Relaxed structures: Ca2MnI6

In a sheet of Ca2MnI6, one I atom in 24 was replaced by S, Br or Te. All runs used one cell of 36 atoms, in which the atoms and the in-plane lattice relaxed.

S substituting for I in a sheet of Ca2MnI6, 1 in 24, spin-polarized, relaxed in r2SCAN:
36
Lattice="15.1063 0 0 -7.5532 13.1597 0 0 0 16.4987" pbc="T T F"
I 9.936 0 6.457
I -1.054 2.019 6.536
I 6.306 2.034 6.511
I 2.585 4.473 6.514
I 10.129 4.538 6.474
I -1.411 6.588 6.493
I 6.142 6.572 6.493
I 2.576 8.622 6.474
I -4.969 8.687 6.514
I -1.247 11.126 6.511
I 6.499 11.141 6.536
S 2.157 0 7.192
Ca 11.374 2.209 8.137
Ca 3.821 10.95 8.137
Mn 7.544 0 8.228
Ca 3.671 2.071 8.247
Ca -0.002 4.41 8.238
Ca 7.525 4.357 8.221
Mn 3.767 6.544 8.225
Mn -3.787 6.616 8.225
Ca 7.551 8.75 8.238
Ca -0.028 8.802 8.221
Ca -3.882 11.089 8.247
Mn 0.234 0 8.341
I 12.902 0 9.835
I 8.803 2.056 9.92
I 4.925 4.476 9.945
I 12.496 4.514 9.938
I 4.943 8.645 9.938
I -2.628 8.684 9.945
I 1.25 11.104 9.92
I 5.234 0 10.025
I 1.387 6.601 9.961
I 8.94 6.559 9.961
I 1.134 2.093 10.089
I 8.687 11.067 10.089

S substituting for I in a sheet of Ca2MnI6, 1 in 24, spin-polarized, relaxed in PBEsol:
36
Lattice="14.8043 0 0 -7.4021 12.9095 0 0 0 16.4987" pbc="T T F"
I 9.719 0 6.466
I 6.19 1.986 6.517
I 2.54 4.413 6.522
I 9.931 4.468 6.488
I -1.396 6.456 6.51
I 6.006 6.453 6.51
I 2.529 8.442 6.488
I -4.862 8.497 6.522
I -1.212 10.923 6.517
I -1.008 1.959 6.559
I 6.394 10.95 6.559
S 2.087 0 7.176
Ca 11.149 2.168 8.135
Ca 3.747 10.741 8.135
Mn 7.392 0 8.222
Ca 3.588 2.034 8.234
Ca 7.372 4.273 8.227
Mn 3.69 6.424 8.23
Mn -3.712 6.486 8.23
Ca -0.031 8.636 8.227
Ca -3.814 10.875 8.234
Mn 0.226 0 8.329
Ca 0.004 4.329 8.253
Ca 7.406 8.58 8.253
I 12.678 0 9.81
I 8.622 1.999 9.909
I 4.809 4.4 9.933
I 12.234 4.439 9.933
I -2.593 8.51 9.933
I 4.832 8.47 9.933
I 1.22 10.91 9.909
I 5.137 0 9.996
I 8.777 6.425 9.961
I 1.375 6.484 9.961
I 1.106 2.042 10.077
I 8.508 10.867 10.077

Br substituting for I in a sheet of Ca2MnI6, 1 in 24, spin-polarized, relaxed in r2SCAN:
36
Lattice="15.198 0 0 -7.599 13.1782 0 0 0 16.4987" pbc="T T F"
I 9.988 0 6.493
I -1.128 2.043 6.534
I 6.375 2.053 6.508
I 2.603 4.497 6.514
I 10.208 4.525 6.501
I -1.416 6.584 6.508
I 6.183 6.594 6.508
I -4.996 8.681 6.514
I 2.609 8.653 6.501
I -1.224 11.125 6.508
I 6.471 11.135 6.534
Br 2.374 0 6.853
Mn 7.597 0 8.231
Ca 3.762 2.152 8.244
Ca 11.417 2.195 8.214
Ca 7.589 4.383 8.222
Mn -3.801 6.599 8.233
Mn 3.798 6.579 8.233
Ca -0.01 8.796 8.222
Ca -3.837 11.026 8.244
Ca 3.818 10.983 8.214
Mn 0.036 0 8.313
Ca 0.004 4.397 8.254
Ca 7.603 8.781 8.254
I 8.802 2.066 9.942
I 4.98 4.505 9.949
I -2.619 8.673 9.949
I 1.203 11.112 9.942
I 5.227 0 9.984
I 12.805 0 9.971
I 1.185 2.091 10.026
I 12.584 4.523 9.958
I 1.412 6.605 9.959
I 9.011 6.573 9.959
I 4.985 8.656 9.958
I 8.784 11.087 10.026

Br substituting for I in a sheet of Ca2MnI6, 1 in 24, spin-polarized, relaxed in PBEsol:
36
Lattice="14.9028 0 0 -7.4514 12.9254 0 0 0 16.4987" pbc="T T F"
I 9.778 0 6.508
I -1.098 1.991 6.546
I 6.266 2.002 6.517
I 2.56 4.433 6.523
I 10.017 4.453 6.515
I -1.404 6.457 6.522
I 6.047 6.468 6.522
I -4.892 8.492 6.523
I 2.566 8.473 6.515
I -1.186 10.923 6.517
I 6.353 10.935 6.546
Br 2.309 0 6.842
Mn 7.451 0 8.231
Ca 3.687 2.111 8.231
Ca 11.196 2.154 8.217
Ca 7.441 4.298 8.226
Mn -3.727 6.471 8.236
Mn 3.724 6.454 8.236
Ca -0.011 8.627 8.226
Ca -3.764 10.815 8.231
Ca 3.744 10.771 8.217
Mn 0.031 0 8.313
Ca 0.005 4.314 8.256
Ca 7.456 8.611 8.256
I 8.624 2.012 9.935
I 4.87 4.428 9.937
I -2.582 8.498 9.937
I 1.172 10.914 9.935
I 5.14 0 9.964
I 12.573 0 9.964
I 1.158 2.036 10.012
I 12.331 4.451 9.951
I 8.853 6.445 9.953
I 1.401 6.48 9.953
I 4.88 8.474 9.951
I 8.609 10.889 10.012

Br substituting for I in a sheet of Ca2MnI6, 1 in 24, spin-polarized, relaxed in HSE06:
36
Lattice="15.2545 0 0 -7.6273 13.2267 0 0 0 16.4987" pbc="T T F"
I 10.024 0 6.501
I -1.134 2.051 6.541
I 6.399 2.061 6.515
I 2.612 4.514 6.522
I 10.246 4.542 6.508
I -1.421 6.609 6.515
I 6.206 6.618 6.515
I -5.015 8.713 6.522
I 2.618 8.685 6.508
I -1.228 11.166 6.515
I 6.493 11.176 6.541
Br 2.386 0 6.858
Mn 7.626 0 8.231
Ca 3.777 2.161 8.245
Ca 11.459 2.203 8.215
Ca 7.617 4.399 8.222
Mn -3.815 6.623 8.233
Mn 3.812 6.604 8.233
Ca -0.01 8.828 8.222
Ca 3.831 11.024 8.215
Ca -3.851 11.065 8.245
Mn 0.038 0 8.31
Ca 0.003 4.414 8.254
Ca 7.631 8.813 8.254
I 8.835 2.074 9.935
I 4.998 4.522 9.943
I -2.629 8.705 9.943
I 1.207 11.153 9.935
I 5.247 0 9.977
I 12.853 0 9.963
I 1.189 2.099 10.019
I 12.63 4.539 9.951
I 1.418 6.629 9.952
I 9.045 6.597 9.952
I 5.003 8.687 9.951
I 8.816 11.128 10.019

Te substituting for I in a sheet of Ca2MnI6, 1 in 24, spin-polarized, relaxed in r2SCAN:
36
Lattice="15.2584 0 0 -7.6292 13.208 0 0 0 16.4987" pbc="T T F"
I 10.016 0 6.524
I 6.433 2.063 6.538
I 14.052 2.066 6.515
I 2.635 4.532 6.54
I 10.237 4.543 6.519
I -1.419 6.612 6.518
I 6.21 6.596 6.518
I -4.994 8.676 6.54
I 2.608 8.665 6.519
I -1.196 11.145 6.538
I 6.422 11.142 6.515
Te 2.251 0 6.699
Mn 0.016 0 8.221
Ca 11.44 2.214 8.22
Ca 0.002 4.409 8.22
Mn -3.815 6.615 8.246
Mn 3.814 6.593 8.246
Ca 7.631 8.799 8.22
Ca 3.81 10.994 8.22
Mn 7.628 0 8.268
Ca 3.827 2.178 8.273
Ca 7.627 4.402 8.255
Ca -0.002 8.806 8.255
Ca -3.802 11.03 8.273
I 12.927 0 9.903
I 1.165 2.042 9.947
I 8.795 11.166 9.947
I 5.287 0 10.025
I 8.852 2.077 9.973
I -2.613 4.529 9.953
I 5.018 4.541 9.984
I 1.418 6.593 9.969
I 9.047 6.615 9.969
I -2.611 8.667 9.984
I 5.017 8.678 9.953
I 1.223 11.131 9.973

Te substituting for I in a sheet of Ca2MnI6, 1 in 24, spin-polarized, relaxed in PBEsol:
36
Lattice="14.9118 0 0 -7.4559 12.9424 0 0 0 16.4987" pbc="T T F"
I 9.777 0 6.526
I -1.131 1.992 6.541
I 6.277 2.003 6.547
I 2.578 4.451 6.548
I 10.012 4.466 6.524
I -1.402 6.473 6.53
I 6.054 6.47 6.53
I -4.878 8.492 6.548
I 2.556 8.476 6.524
I -1.179 10.94 6.547
I 6.325 10.95 6.541
Te 2.141 0 6.671
Mn 0.082 0 8.214
Ca 11.19 2.171 8.209
Ca 0.007 4.326 8.24
Mn -3.731 6.485 8.246
Mn 3.725 6.458 8.246
Ca 7.463 8.616 8.24
Ca 3.734 10.772 8.209
Mn 7.446 0 8.261
Ca 3.705 2.118 8.274
Ca 7.446 4.305 8.252
Ca -0.01 8.637 8.252
Ca -3.751 10.824 8.274
I 12.718 0 9.85
I 12.344 4.45 9.948
I 4.888 8.492 9.948
I 5.17 0 10.012
I 1.122 1.995 9.969
I 8.649 2.015 9.957
I 4.884 4.455 9.97
I 1.399 6.475 9.966
I 8.855 6.468 9.966
I -2.572 8.487 9.97
I 1.193 10.928 9.957
I 8.578 10.948 9.969
